Relaxed structures from a DFT study of randomly placed Al atoms on Cu sites in Cu (Fm-3m); 12.0 per 100 lattice sites

They can include metastable forms, forms that only their symmetry keeps from distorting, and reference structures, such as a clean host or a free molecule. Many lattices were held, and may come from another functional. Learned potentials proposed many of the starting structures, and made any amorphous part.

A periodic cell (25 Al and 183 Cu atoms), relaxed in PBEsol with the lattice free:
208
Lattice="3.5794 -9.0484 8.9927 3.5599 -7.2532 -10.7981 12.4909 5.4311 0.0166" pbc="T T T"
Cu 3.583 -7.235 -10.775
Cu 5.34 -7.248 -9.02
Al 7.207 -5.498 -8.984
Cu 10.701 -5.476 -8.986
Cu 8.964 -3.611 -8.983
Cu 12.437 -3.624 -8.975
Cu 16.013 -3.644 -8.997
Cu 14.243 -1.827 -8.973
Al 5.348 -9.112 -7.351
Cu 8.923 -9.083 -7.202
Cu 3.551 -7.259 -7.223
Cu 7.148 -7.287 -7.201
Cu 10.702 -7.271 -7.18
Cu 8.927 -5.471 -7.162
Cu 12.493 -5.46 -7.178
Cu 16.041 -5.465 -7.192
Cu 5.354 -5.424 -7.225
Cu 7.141 -3.621 -7.196
Cu 14.257 -3.644 -7.187
Cu 12.482 -1.819 -7.176
Cu 14.267 -0.011 -7.186
Al 10.699 -3.686 -7.104
Al 5.359 -10.947 -5.357
Cu 8.936 -10.861 -5.409
Cu 7.123 -9.094 -5.42
Cu 10.7 -9.059 -5.407
Al 5.343 -7.29 -5.433
Cu 8.916 -7.279 -5.406
Cu 12.484 -7.263 -5.401
Cu 16.042 -7.264 -5.388
Cu 3.564 -5.455 -5.418
Cu 10.707 -5.483 -5.367
Cu 14.265 -5.457 -5.4
Cu 7.126 -5.444 -5.406
Cu 16.054 -3.658 -5.409
Cu 5.346 -3.616 -5.413
Cu 8.892 -3.646 -5.364
Cu 12.518 -3.642 -5.378
Cu 7.121 -1.826 -5.384
Cu 10.715 -1.822 -5.368
Cu 14.272 -1.834 -5.396
Cu 12.501 -0.019 -5.395
Cu 8.946 -12.658 -3.585
Cu 7.167 -10.874 -3.595
Cu 10.706 -10.855 -3.6
Cu 14.258 -10.837 -3.625
Cu 5.329 -9.084 -3.588
Cu 8.935 -9.057 -3.614
Cu 12.479 -9.052 -3.608
Cu 16.053 -9.023 -3.581
Cu 3.549 -7.275 -3.609
Cu 7.137 -7.27 -3.619
Cu 10.708 -7.272 -3.604
Cu 14.26 -7.253 -3.606
Cu 17.853 -7.248 -3.564
Cu 8.921 -5.487 -3.625
Cu 12.488 -5.46 -3.61
Cu 16.038 -5.453 -3.586
Al 5.337 -5.443 -3.593
Cu 3.551 -3.63 -3.598
Cu 7.105 -3.627 -3.574
Cu 10.737 -3.644 -3.616
Cu 14.269 -3.639 -3.599
Cu 5.301 -1.816 -3.601
Cu 8.93 -1.83 -3.584
Cu 12.5 -1.83 -3.596
Cu 7.116 0.001 -3.616
Cu 10.759 -0.007 -3.606
Cu 14.263 -0.025 -3.585
Cu 12.498 1.801 -3.583
Al 14.256 -12.727 -1.873
Cu 8.937 -14.464 -1.768
Cu 10.727 -12.664 -1.776
Cu 7.147 -12.649 -1.805
Cu 5.346 -10.865 -1.792
Cu 16.024 -10.853 -1.807
Cu 8.955 -10.839 -1.804
Cu 12.486 -10.847 -1.806
Al 7.143 -9.05 -1.801
Cu 10.716 -9.044 -1.793
Cu 14.253 -9.017 -1.814
Al 17.856 -9.043 -1.779
Cu 5.344 -7.26 -1.789
Cu 12.477 -7.262 -1.794
Cu 8.941 -7.247 -1.798
Cu 16.05 -7.232 -1.782
Cu 3.526 -5.454 -1.8
Cu 7.132 -5.47 -1.785
Cu 10.744 -5.484 -1.8
Al 14.248 -5.444 -1.778
Al 8.992 -3.745 -1.845
Cu 1.764 -3.638 -1.785
Cu 12.476 -3.631 -1.788
Cu 16.043 -3.635 -1.789
Cu 3.508 -1.816 -1.78
Cu 10.711 -1.821 -1.791
Cu 14.241 -1.834 -1.794
Al 7.088 -1.744 -1.843
Cu 5.289 -0.002 -1.78
Cu 12.494 -0.014 -1.787
Al 9.01 0.113 -1.842
Cu 10.759 1.846 -1.806
Cu 12.526 3.63 -1.772
Al 5.255 -3.63 -1.694
Cu 7.126 -14.487 0.015
Al 8.886 -12.599 -0.001
Cu 7.126 -10.834 0.016
Cu 10.732 -10.836 0.016
Al 14.273 -10.731 0.011
Cu 5.346 -9.057 0.009
Cu 8.944 -9.039 0.015
Cu 12.465 -9.011 0.022
Cu 16.079 -9.016 0.017
Al 3.551 -7.249 0
Cu 7.152 -7.248 0.019
Cu 10.701 -7.239 0.028
Cu 14.271 -7.243 0.027
Cu 17.85 -7.218 0.021
Cu 8.935 -5.458 0.025
Cu 5.368 -5.448 0.028
Cu 12.476 -5.448 0.038
Cu 16.059 -5.432 0.024
Cu 3.526 -3.643 0.037
Cu 7.183 -3.61 -0.016
Cu 10.725 -3.65 0.028
Cu 14.245 -3.632 0.035
Cu 1.778 -1.825 0.026
Cu 5.353 -1.804 0.014
Cu 12.475 -1.822 0.022
Cu 3.561 -0.021 0.011
Cu 7.169 -0.015 -0.009
Cu 10.732 0.007 0.023
Cu 14.241 -0.023 0.014
Cu 5.359 1.784 -0.013
Cu 8.928 1.817 0.02
Cu 12.491 1.799 0.019
Al 10.704 3.626 0.01
Al 8.996 -1.814 0.146
Cu 7.137 -12.668 1.802
Cu 12.495 -10.87 1.814
Cu 5.354 -10.848 1.786
Cu 8.932 -10.843 1.812
Cu 7.14 -9.053 1.795
Cu 10.7 -9.047 1.817
Cu 14.294 -9.016 1.835
Cu 5.362 -7.244 1.792
Cu 8.923 -7.242 1.811
Cu 12.49 -7.223 1.822
Cu 16.061 -7.231 1.799
Cu 3.572 -5.431 1.8
Cu 7.149 -5.426 1.794
Cu 10.707 -5.433 1.833
Cu 14.279 -5.43 1.817
Cu 1.766 -3.671 1.768
Cu 8.936 -3.651 1.845
Cu 5.375 -3.629 1.783
Cu 12.493 -3.623 1.819
Cu 16.059 -3.622 1.803
Cu 3.606 -1.833 1.774
Cu 7.14 -1.823 1.828
Cu 14.262 -1.803 1.815
Cu 5.396 -0.033 1.804
Cu 8.93 0.016 1.846
Cu 12.483 0.001 1.821
Cu 10.692 1.803 1.822
Cu 10.75 -1.809 1.858
Cu 7.135 -10.86 3.584
Cu 8.899 -9.065 3.585
Cu 5.364 -9.044 3.567
Al 12.503 -9.047 3.602
Cu 3.595 -7.22 3.578
Cu 7.117 -7.242 3.565
Cu 10.693 -7.23 3.603
Cu 14.306 -7.217 3.607
Al 17.84 -7.239 3.602
Cu 5.37 -5.425 3.569
Cu 8.899 -5.437 3.612
Cu 12.52 -5.399 3.607
Cu 16.068 -5.414 3.586
Cu 3.59 -3.643 3.577
Cu 7.135 -3.622 3.594
Cu 10.717 -3.607 3.617
Cu 14.305 -3.592 3.58
Cu 8.923 -1.812 3.604
Cu 12.514 -1.785 3.606
Cu 10.71 -0.003 3.615
Cu 14.291 -0.01 3.601
Cu 5.354 -10.874 5.398
Cu 7.085 -9.089 5.394
Al 8.816 -7.317 5.394
Cu 5.384 -7.221 5.389
Cu 12.536 -7.204 5.368
Cu 3.636 -5.423 5.395
Cu 7.109 -5.411 5.389
Al 10.698 -5.413 5.381
Cu 14.33 -5.416 5.39
Cu 8.897 -3.596 5.39
Al 16.098 -3.592 5.406
Al 12.581 -3.516 5.405
Cu 10.695 -1.788 5.394
Cu 14.333 -1.745 5.411
Cu 5.364 -9.037 7.231
Cu 3.621 -7.204 7.211
Cu 7.101 -7.231 7.226
Cu 10.701 -7.25 7.156
Cu 8.88 -5.421 7.17
Cu 12.521 -5.405 7.163
Cu 14.316 -3.591 7.22

A periodic cell (25 Al and 183 Cu atoms), relaxed in PBEsol with the lattice free:
208
Lattice="3.6064 -7.1948 -10.7938 -10.7856 3.6055 -7.19 7.1891 10.7918 -3.6055" pbc="T T T"
Cu -1.802 3.612 -19.79
Cu 0.007 5.425 -19.789
Cu -5.358 -1.781 -17.985
Cu -3.573 0.002 -17.988
Cu -1.833 1.81 -18.02
Cu -3.589 3.61 -17.987
Cu -0.006 3.621 -18.015
Cu -1.802 5.391 -17.989
Cu 1.789 5.393 -17.984
Cu 5.375 5.4 -17.976
Cu 0.014 7.2 -17.982
Al -0.098 1.806 -16.273
Cu -5.371 -3.602 -16.17
Cu -7.163 -1.811 -16.193
Cu -3.595 -1.796 -16.179
Cu -5.363 0 -16.193
Cu -1.826 -0.015 -16.184
Cu -3.587 1.804 -16.189
Cu 3.611 1.786 -16.193
Cu -1.824 3.631 -16.19
Cu 1.753 3.581 -16.162
Cu 5.403 3.606 -16.18
Cu -3.587 5.419 -16.183
Cu -0.019 5.423 -16.203
Al 3.582 5.398 -16.179
Cu -1.8 7.207 -16.207
Cu 1.792 7.214 -16.202
Cu 0.014 8.991 -16.206
Cu -3.595 -3.591 -14.382
Cu -0.01 -3.606 -14.373
Cu -5.388 -1.798 -14.397
Cu -1.804 -1.796 -14.395
Cu 1.81 -1.836 -14.395
Cu -7.148 0.003 -14.41
Cu -3.6 -0.006 -14.389
Cu 0.028 0.019 -14.435
Cu 3.645 -0.016 -14.391
Cu -5.36 1.796 -14.397
Cu -1.821 1.807 -14.391
Cu 5.418 1.793 -14.405
Cu -3.593 3.615 -14.387
Cu 3.637 3.611 -14.387
Cu 7.178 3.613 -14.393
Cu -5.357 5.43 -14.387
Cu 1.793 5.426 -14.396
Cu 5.408 5.426 -14.387
Cu -1.844 5.457 -14.374
Cu -3.593 7.236 -14.391
Cu -0.011 7.197 -14.402
Cu 3.606 7.225 -14.401
Cu -1.76 8.972 -14.409
Cu 1.787 8.996 -14.41
Al 1.893 1.806 -14.319
Al -0.076 3.727 -14.322
Cu 0.002 -5.388 -12.567
Cu -1.8 -3.584 -12.588
Cu 1.812 -3.621 -12.578
Cu -3.605 -1.791 -12.602
Al 0.005 -1.795 -12.599
Al 3.631 -1.823 -12.592
Cu -8.915 0.017 -12.61
Cu -5.394 -0.009 -12.604
Cu -1.807 0.006 -12.619
Cu 1.826 -0.025 -12.598
Cu 5.425 -0.013 -12.582
Cu -7.152 1.802 -12.601
Cu -3.615 1.788 -12.603
Cu -0.012 1.803 -12.633
Cu 3.686 1.801 -12.589
Cu 7.177 1.79 -12.595
Cu -5.36 3.611 -12.591
Cu -1.853 3.609 -12.574
Cu 1.816 3.642 -12.599
Cu 5.411 3.603 -12.607
Cu -3.611 5.433 -12.589
Cu 3.601 5.412 -12.611
Cu 7.183 5.431 -12.582
Cu -5.383 7.22 -12.591
Cu -1.818 7.222 -12.573
Al 1.789 7.208 -12.593
Cu 5.406 7.229 -12.599
Cu -3.582 9.009 -12.573
Cu -0.019 8.998 -12.595
Cu -1.773 10.787 -12.59
Al 8.934 3.612 -12.536
Cu -0.032 5.445 -12.538
Al 1.87 1.787 -10.871
Cu 1.81 -5.395 -10.778
Cu 0.011 -3.589 -10.786
Cu 3.627 -3.606 -10.786
Cu -1.803 -1.786 -10.803
Cu 1.824 -1.805 -10.78
Cu 5.436 -1.813 -10.783
Cu -7.171 -0.013 -10.802
Cu -3.608 -0.021 -10.817
Cu 0.001 0.006 -10.823
Cu 3.647 -0.016 -10.79
Cu -8.937 1.801 -10.799
Cu -5.396 1.784 -10.817
Cu -1.831 1.781 -10.833
Cu 5.42 1.793 -10.782
Cu -7.141 3.598 -10.808
Cu -3.614 3.602 -10.8
Cu -0.014 3.562 -10.834
Cu 3.601 3.596 -10.793
Cu 7.175 3.583 -10.778
Cu -5.372 5.415 -10.794
Cu -1.852 5.409 -10.805
Cu 1.807 5.403 -10.768
Al 5.342 5.367 -10.799
Cu 9.024 5.413 -10.794
Cu -3.606 7.218 -10.782
Cu -0.022 7.244 -10.771
Cu 3.606 7.229 -10.809
Al 7.26 7.281 -10.809
Cu -5.394 8.976 -10.752
Cu -1.81 9.013 -10.773
Cu 1.787 9.037 -10.806
Cu -3.589 10.8 -10.756
Cu -0.01 10.781 -10.79
Cu -1.791 12.561 -10.803
Al -0.062 5.396 -9.079
Cu 1.84 -3.59 -9.011
Cu -3.6 -1.789 -9.001
Cu 0.02 -1.772 -9.017
Cu 3.641 -1.805 -9.002
Cu -5.41 -0.01 -9.007
Cu -1.819 -0.031 -9.011
Cu 1.824 0.002 -9.015
Cu 5.434 0.005 -9
Al -0.053 1.724 -9.007
Cu -7.178 1.777 -9.007
Al -3.622 1.783 -9.011
Cu 3.63 1.81 -8.998
Cu -8.946 3.576 -9.023
Cu -5.396 3.599 -9.009
Cu -1.804 3.578 -9.01
Cu 1.769 3.56 -8.995
Cu 5.401 3.593 -8.98
Cu -7.16 5.407 -8.995
Cu -3.616 5.397 -8.998
Cu 3.602 5.394 -8.975
Cu 7.204 5.392 -9.042
Cu -5.391 7.19 -8.983
Cu -1.838 7.214 -8.993
Cu 5.405 7.216 -9.009
Al 1.867 7.28 -8.995
Cu -7.189 8.995 -8.99
Cu -3.611 9.002 -8.982
Cu -0.018 9.021 -8.981
Cu 3.602 9.038 -9.016
Cu -1.808 10.798 -8.977
Cu 1.772 10.796 -8.983
Cu -0.023 12.569 -8.981
Al -10.723 3.596 -7.259
Al 7.293 7.138 -7.256
Cu -1.795 -1.768 -7.196
Cu 1.852 -1.776 -7.211
Cu -3.605 -0.004 -7.201
Cu 0.012 -0.021 -7.187
Al 3.64 0.017 -7.202
Cu -5.419 1.775 -7.191
Cu -1.802 1.79 -7.194
Cu 1.805 1.789 -7.192
Al -7.182 3.588 -7.191
Cu -3.618 3.599 -7.2
Cu 3.604 3.599 -7.205
Cu -5.397 5.394 -7.187
Cu -1.807 5.357 -7.228
Cu 1.795 5.392 -7.23
Cu 5.406 5.406 -7.198
Cu -3.618 7.178 -7.203
Cu 0.02 7.202 -7.234
Cu 3.615 7.205 -7.174
Cu -1.808 8.994 -7.193
Cu 1.799 9.022 -7.174
Al 5.344 9.091 -7.238
Cu -0.02 10.783 -7.172
Cu 3.556 10.826 -7.177
Al 0 3.584 -7.069
Al -1.748 7.082 -5.458
Cu 0.031 -1.768 -5.377
Cu -1.787 0.036 -5.411
Cu 1.827 -0.009 -5.395
Al -3.616 1.797 -5.387
Cu 0.015 1.763 -5.365
Cu 3.64 1.813 -5.404
Cu -5.416 3.594 -5.375
Cu -1.823 3.591 -5.368
Cu 1.845 3.588 -5.388
Cu -3.626 5.376 -5.398
Cu 0.055 5.389 -5.378
Cu 3.588 5.375 -5.408
Cu 1.812 7.191 -5.406
Cu 7.178 8.944 -5.439
Cu 3.594 9.006 -5.38
Cu 5.378 10.822 -5.394
Al 5.353 7.143 -5.293
Cu 0.016 0.009 -3.578
Cu -1.804 1.807 -3.577
Al 1.837 1.799 -3.598
Cu 0.006 3.586 -3.605
Cu 3.629 3.601 -3.595
Cu 1.83 5.38 -3.6
Cu 3.567 7.189 -3.575
Cu 5.384 9.022 -3.576
Cu 0.014 1.814 -1.799
Cu 1.83 3.591 -1.791

A periodic cell (25 Al and 183 Cu atoms), relaxed in PBEsol with the lattice free:
208
Lattice="0.0098 7.2139 10.7981 -0.0055 -10.8308 7.2053 14.3466 0.0112 0.0057" pbc="T T T"
Cu 0.007 -1.747 1.746
Cu 3.602 -1.787 1.788
Al 7.111 -1.731 1.817
Al 10.807 -1.719 1.81
Cu 1.804 -0.007 1.8
Cu 5.364 0.024 1.812
Cu 8.968 0.05 1.814
Cu 12.572 0.047 1.812
Al 0.062 -3.548 3.437
Cu 5.383 -5.395 3.614
Cu 8.942 -5.443 3.637
Cu 3.587 -3.599 3.592
Cu 7.155 -3.6 3.601
Cu 10.743 -3.59 3.591
Cu 1.814 -1.777 3.581
Cu 5.356 -1.791 3.616
Cu 8.964 -1.787 3.579
Cu 12.579 -1.768 3.614
Cu 0.008 0.018 3.602
Cu 3.599 -0.004 3.619
Cu 7.174 0.036 3.618
Cu 10.763 0.042 3.621
Cu 1.815 1.775 3.635
Cu 5.383 1.791 3.63
Cu 8.969 1.82 3.616
Cu 12.553 1.825 3.616
Cu 1.78 -7.236 5.404
Cu 5.42 -7.215 5.436
Cu 8.947 -7.23 5.421
Cu 12.529 -7.215 5.387
Al 0.058 -5.402 5.403
Cu 3.592 -5.402 5.42
Cu 7.164 -5.417 5.397
Cu 10.735 -5.416 5.402
Cu 1.8 -3.588 5.393
Cu 5.359 -3.605 5.388
Cu 8.974 -3.594 5.37
Cu 12.585 -3.624 5.36
Cu 3.592 -1.807 5.4
Cu 7.172 -1.767 5.36
Cu 10.769 -1.802 5.375
Cu 1.818 -0.015 5.397
Cu 5.384 0.006 5.407
Cu 8.97 0.018 5.387
Cu 12.547 0.042 5.404
Cu 3.618 1.808 5.415
Cu 7.184 1.808 5.407
Cu 10.753 1.839 5.409
Cu 14.339 1.817 5.399
Cu 1.8 3.609 5.441
Cu 8.961 3.612 5.416
Cu 12.554 3.615 5.415
Al 0.002 -1.745 5.463
Al 7.173 -3.545 7.122
Cu 7.173 -10.806 7.206
Cu 12.515 -9.051 7.198
Cu 1.802 -9.036 7.201
Cu 5.38 -9.043 7.197
Cu 8.96 -9.017 7.204
Al 14.265 -7.31 7.222
Cu 3.602 -7.228 7.175
Cu 7.176 -7.235 7.234
Cu 10.756 -7.221 7.193
Cu 1.799 -5.44 7.212
Cu 5.398 -5.413 7.227
Cu 8.947 -5.419 7.177
Cu 12.566 -5.41 7.197
Cu 0.012 -3.619 7.234
Cu 3.589 -3.621 7.206
Cu 10.765 -3.617 7.168
Cu 1.808 -1.805 7.218
Cu 5.378 -1.791 7.176
Cu 8.976 -1.789 7.162
Cu 12.541 -1.824 7.202
Cu 3.617 -0.009 7.201
Cu 7.18 0.007 7.182
Al 10.759 0.016 7.196
Cu 14.322 0.033 7.249
Al 1.803 1.742 7.162
Cu 5.416 1.802 7.196
Cu 8.954 1.824 7.205
Cu 12.536 1.842 7.21
Cu 7.185 3.612 7.211
Cu 10.746 3.621 7.219
Cu 14.338 3.61 7.219
Al 3.68 3.68 7.201
Cu 3.58 -9.08 9.016
Cu 0.006 -9.039 9.034
Cu 7.171 -9.032 9.013
Cu 10.759 -9.022 9.009
Al 1.87 -7.286 9.032
Al 5.313 -7.289 9.019
Cu 8.991 -7.256 9.008
Cu 12.532 -7.234 9.035
Cu 0.02 -5.456 9.029
Cu 3.582 -5.405 9.016
Al 10.75 -5.412 9.001
Cu 1.788 -3.618 9.003
Cu 5.411 -3.61 9.003
Cu 8.962 -3.595 8.978
Cu 12.559 -3.629 8.997
Al 3.611 -1.809 9.012
Cu 7.169 -1.782 8.984
Cu 10.745 -1.822 8.98
Cu 14.344 -1.806 9.005
Cu 1.794 0.009 9.018
Cu 5.406 0.014 8.991
Cu 8.952 0.008 8.984
Cu 12.519 0 9.01
Cu 3.626 1.818 8.985
Cu 7.176 1.805 8.998
Cu 10.738 1.827 9.014
Cu 1.809 3.6 8.979
Cu 5.429 3.616 9.014
Cu 8.954 3.614 9.015
Cu 12.522 3.642 9.025
Cu 3.623 5.426 9.004
Cu 7.195 5.419 9.019
Cu 10.736 5.414 9.017
Cu 14.351 5.42 9.001
Al 7.24 -5.423 9.063
Al 14.268 1.835 9.096
Cu 0.017 -7.231 10.832
Cu 7.182 -7.241 10.808
Cu 10.752 -7.227 10.826
Cu 5.392 -5.42 10.805
Cu 8.977 -5.431 10.849
Cu 12.554 -5.434 10.825
Cu 3.633 -3.596 10.824
Cu 7.171 -3.61 10.824
Cu 10.748 -3.632 10.817
Cu 14.332 -3.615 10.814
Cu 1.797 -1.833 10.798
Cu 5.409 -1.798 10.813
Al 8.947 -1.811 10.797
Al 12.53 -1.826 10.794
Cu 3.621 0.008 10.788
Cu 7.165 0.011 10.798
Cu 10.732 0.001 10.79
Cu 14.322 -0.014 10.79
Cu 1.83 1.83 10.783
Cu 5.396 1.807 10.799
Cu 8.939 1.791 10.775
Cu 12.5 1.824 10.827
Cu 0.008 3.647 10.808
Cu 3.624 3.614 10.776
Cu 7.168 3.611 10.823
Cu 10.738 3.626 10.813
Cu 1.823 5.416 10.784
Cu 5.39 5.427 10.788
Cu 8.958 5.414 10.841
Cu 12.557 5.446 10.782
Cu 3.613 7.214 10.794
Cu 3.587 -7.223 10.863
Al 1.813 -5.348 10.898
Al 1.751 -0.004 12.527
Cu 1.863 3.62 12.546
Cu 5.423 -7.213 12.603
Cu 3.636 -5.381 12.625
Cu 7.179 -5.415 12.612
Cu 10.757 -5.435 12.625
Cu 14.326 -5.414 12.637
Cu 1.802 -3.583 12.639
Cu 5.412 -3.597 12.612
Cu 8.955 -3.62 12.616
Cu 12.54 -3.629 12.613
Cu 3.608 -1.793 12.611
Cu 7.173 -1.803 12.622
Cu 10.737 -1.801 12.616
Cu 14.332 -1.828 12.616
Cu 5.403 -0.012 12.601
Cu 8.941 -0.008 12.608
Cu 12.533 -0.031 12.583
Cu 3.617 1.787 12.592
Cu 7.145 1.773 12.616
Cu 10.718 1.753 12.575
Cu 14.335 1.815 12.556
Al 8.957 3.496 12.615
Cu 5.369 3.607 12.6
Cu 12.543 3.632 12.572
Al 12.447 1.76 14.326
Cu 1.794 -5.406 14.399
Cu 5.436 -5.384 14.416
Cu 8.948 -5.427 14.416
Cu 12.545 -5.428 14.424
Cu 3.623 -3.601 14.399
Cu 7.192 -3.61 14.413
Al 10.743 -3.614 14.411
Cu 14.329 -3.612 14.399
Cu 1.803 -1.786 14.393
Cu 5.416 -1.823 14.42
Cu 8.941 -1.804 14.425
Cu 12.545 -1.806 14.411
Cu 7.172 -0.007 14.415
Cu 10.717 -0.036 14.405
Cu 14.329 0.004 14.382
Cu 1.831 1.796 14.371
Al 3.669 -0.007 14.464
Al 1.804 -3.615 16.182
Cu 5.411 -3.613 16.206
Cu 8.953 -3.612 16.222
Cu 12.543 -3.615 16.204
Cu 3.615 -1.824 16.213
Cu 7.18 -1.81 16.217
Cu 10.749 -1.803 16.208
Cu 14.335 -1.816 16.171
Cu 10.742 -3.596 17.996
Cu 14.348 -3.588 17.996

A periodic cell (208 Cu atoms), relaxed in PBEsol with the lattice free:
208
Lattice="3.5512 -8.8967 8.9014 3.5491 -7.117 -10.6804 12.4487 5.348 0.0022" pbc="T T T"
Cu 5.328 -7.116 -8.9
Cu 7.107 -5.335 -8.899
Cu 10.662 -5.333 -8.898
Cu 8.886 -3.554 -8.899
Cu 12.441 -3.552 -8.898
Cu 15.997 -3.549 -8.898
Cu 14.221 -1.771 -8.898
Cu 5.326 -8.896 -7.12
Cu 8.882 -8.894 -7.118
Cu 3.55 -7.117 -7.12
Cu 7.106 -7.115 -7.119
Cu 10.661 -7.112 -7.118
Cu 5.329 -5.337 -7.119
Cu 8.885 -5.334 -7.118
Cu 12.44 -5.331 -7.117
Cu 15.996 -5.329 -7.117
Cu 7.108 -3.555 -7.119
Cu 10.664 -3.552 -7.118
Cu 14.219 -3.55 -7.117
Cu 12.443 -1.772 -7.118
Cu 14.222 0.009 -7.118
Cu 5.325 -10.676 -5.339
Cu 8.881 -10.674 -5.339
Cu 7.104 -8.895 -5.339
Cu 10.66 -8.893 -5.338
Cu 5.328 -7.116 -5.339
Cu 8.883 -7.114 -5.338
Cu 12.439 -7.111 -5.337
Cu 15.995 -7.109 -5.337
Cu 3.551 -5.337 -5.34
Cu 7.107 -5.335 -5.339
Cu 10.662 -5.332 -5.338
Cu 14.218 -5.33 -5.337
Cu 1.775 -3.558 -5.341
Cu 5.33 -3.556 -5.34
Cu 8.886 -3.553 -5.339
Cu 12.442 -3.551 -5.337
Cu 15.997 -3.549 -5.337
Cu 7.109 -1.775 -5.34
Cu 10.665 -1.772 -5.339
Cu 14.221 -1.77 -5.337
Cu 12.444 0.009 -5.338
Cu 8.88 -12.453 -3.559
Cu 7.103 -10.675 -3.559
Cu 10.66 -10.673 -3.558
Cu 14.215 -10.67 -3.558
Cu 5.327 -8.896 -3.559
Cu 8.882 -8.894 -3.558
Cu 12.438 -8.891 -3.558
Cu 15.994 -8.889 -3.558
Cu 3.55 -7.116 -3.559
Cu 7.106 -7.115 -3.559
Cu 10.661 -7.112 -3.558
Cu 14.217 -7.11 -3.558
Cu 17.773 -7.108 -3.557
Cu 5.329 -5.335 -3.56
Cu 8.885 -5.333 -3.559
Cu 12.441 -5.331 -3.557
Cu 15.996 -5.329 -3.557
Cu 3.553 -3.557 -3.56
Cu 7.108 -3.554 -3.56
Cu 10.664 -3.552 -3.558
Cu 14.22 -3.549 -3.557
Cu 5.332 -1.776 -3.56
Cu 8.887 -1.773 -3.559
Cu 12.443 -1.771 -3.558
Cu 7.111 0.006 -3.56
Cu 10.666 0.008 -3.559
Cu 14.222 0.011 -3.558
Cu 12.445 1.789 -3.558
Cu 8.88 -14.233 -1.779
Cu 7.103 -12.455 -1.779
Cu 10.659 -12.452 -1.778
Cu 14.214 -12.45 -1.777
Cu 5.326 -10.676 -1.779
Cu 8.882 -10.674 -1.778
Cu 12.438 -10.672 -1.778
Cu 15.994 -10.669 -1.777
Cu 7.105 -8.895 -1.779
Cu 10.661 -8.892 -1.778
Cu 14.217 -8.89 -1.778
Cu 17.772 -8.888 -1.777
Cu 5.328 -7.115 -1.779
Cu 8.884 -7.113 -1.779
Cu 12.44 -7.111 -1.778
Cu 15.996 -7.109 -1.778
Cu 3.552 -5.336 -1.78
Cu 7.107 -5.334 -1.779
Cu 10.663 -5.332 -1.778
Cu 14.219 -5.33 -1.778
Cu 1.775 -3.558 -1.78
Cu 5.331 -3.555 -1.78
Cu 8.886 -3.553 -1.779
Cu 12.442 -3.55 -1.778
Cu 15.998 -3.548 -1.777
Cu 3.554 -1.776 -1.78
Cu 7.11 -1.774 -1.779
Cu 10.665 -1.772 -1.778
Cu 14.221 -1.769 -1.777
Cu 5.334 0.004 -1.78
Cu 8.889 0.006 -1.778
Cu 12.444 0.009 -1.778
Cu 10.668 1.787 -1.778
Cu 12.447 3.569 -1.778
Cu 7.102 -14.234 0.001
Cu 8.881 -12.453 0.002
Cu 7.104 -10.675 0.001
Cu 10.66 -10.672 0.002
Cu 14.216 -10.67 0.002
Cu 5.327 -8.895 0
Cu 8.883 -8.893 0.001
Cu 12.439 -8.891 0.002
Cu 15.995 -8.889 0.003
Cu 3.551 -7.116 0
Cu 7.106 -7.114 0.001
Cu 10.662 -7.112 0.001
Cu 14.219 -7.11 0.002
Cu 17.774 -7.107 0.003
Cu 5.33 -5.335 0
Cu 8.885 -5.333 0.001
Cu 12.442 -5.331 0.001
Cu 15.997 -5.329 0.003
Cu 3.553 -3.556 0
Cu 7.109 -3.554 0.001
Cu 10.665 -3.552 0.002
Cu 14.22 -3.549 0.002
Cu 1.777 -1.778 0
Cu 5.333 -1.775 0.001
Cu 8.888 -1.774 0.002
Cu 12.444 -1.771 0.002
Cu 0 0 0
Cu 3.556 0.002 0
Cu 7.112 0.005 0.002
Cu 10.667 0.008 0.002
Cu 14.223 0.011 0.002
Cu 5.335 1.783 0.002
Cu 8.891 1.786 0.002
Cu 12.446 1.789 0.002
Cu 10.67 3.567 0.002
Cu 7.103 -12.454 1.781
Cu 5.326 -10.675 1.781
Cu 8.883 -10.673 1.781
Cu 12.438 -10.671 1.782
Cu 7.106 -8.894 1.78
Cu 10.661 -8.892 1.781
Cu 14.218 -8.89 1.782
Cu 5.329 -7.116 1.78
Cu 8.885 -7.113 1.781
Cu 12.441 -7.111 1.781
Cu 15.997 -7.109 1.783
Cu 3.552 -5.336 1.78
Cu 7.108 -5.334 1.781
Cu 10.664 -5.332 1.781
Cu 14.22 -5.33 1.782
Cu 1.776 -3.558 1.781
Cu 5.332 -3.556 1.781
Cu 8.887 -3.553 1.782
Cu 12.443 -3.551 1.782
Cu 15.998 -3.548 1.782
Cu 3.555 -1.777 1.781
Cu 7.111 -1.775 1.782
Cu 10.666 -1.773 1.783
Cu 14.222 -1.77 1.782
Cu 5.334 0.003 1.782
Cu 8.89 0.006 1.783
Cu 12.445 0.009 1.783
Cu 10.669 1.787 1.783
Cu 7.105 -10.674 3.561
Cu 5.328 -8.895 3.56
Cu 8.884 -8.893 3.561
Cu 12.44 -8.89 3.561
Cu 3.551 -7.117 3.56
Cu 7.107 -7.114 3.561
Cu 10.663 -7.112 3.561
Cu 14.219 -7.11 3.562
Cu 5.33 -5.336 3.561
Cu 8.886 -5.334 3.561
Cu 12.442 -5.331 3.562
Cu 15.997 -5.329 3.562
Cu 3.554 -3.557 3.561
Cu 7.11 -3.555 3.562
Cu 10.665 -3.553 3.562
Cu 14.221 -3.55 3.562
Cu 8.889 -1.774 3.563
Cu 12.444 -1.771 3.563
Cu 10.668 0.007 3.563
Cu 14.223 0.01 3.563
Cu 5.327 -10.675 5.341
Cu 7.106 -8.894 5.341
Cu 5.329 -7.116 5.341
Cu 8.886 -7.114 5.341
Cu 12.441 -7.111 5.342
Cu 3.553 -5.337 5.341
Cu 7.109 -5.335 5.341
Cu 10.665 -5.333 5.342
Cu 14.22 -5.33 5.342
Cu 8.888 -3.555 5.342
Cu 12.443 -3.551 5.342
Cu 15.999 -3.548 5.342
Cu 10.666 -1.773 5.343
Cu 14.222 -1.77 5.343
Cu 5.329 -8.895 7.121
Cu 3.552 -7.117 7.121
Cu 7.108 -7.115 7.122
Cu 10.664 -7.113 7.123
Cu 8.887 -5.335 7.122
Cu 12.443 -5.331 7.123
Cu 14.222 -3.55 7.123
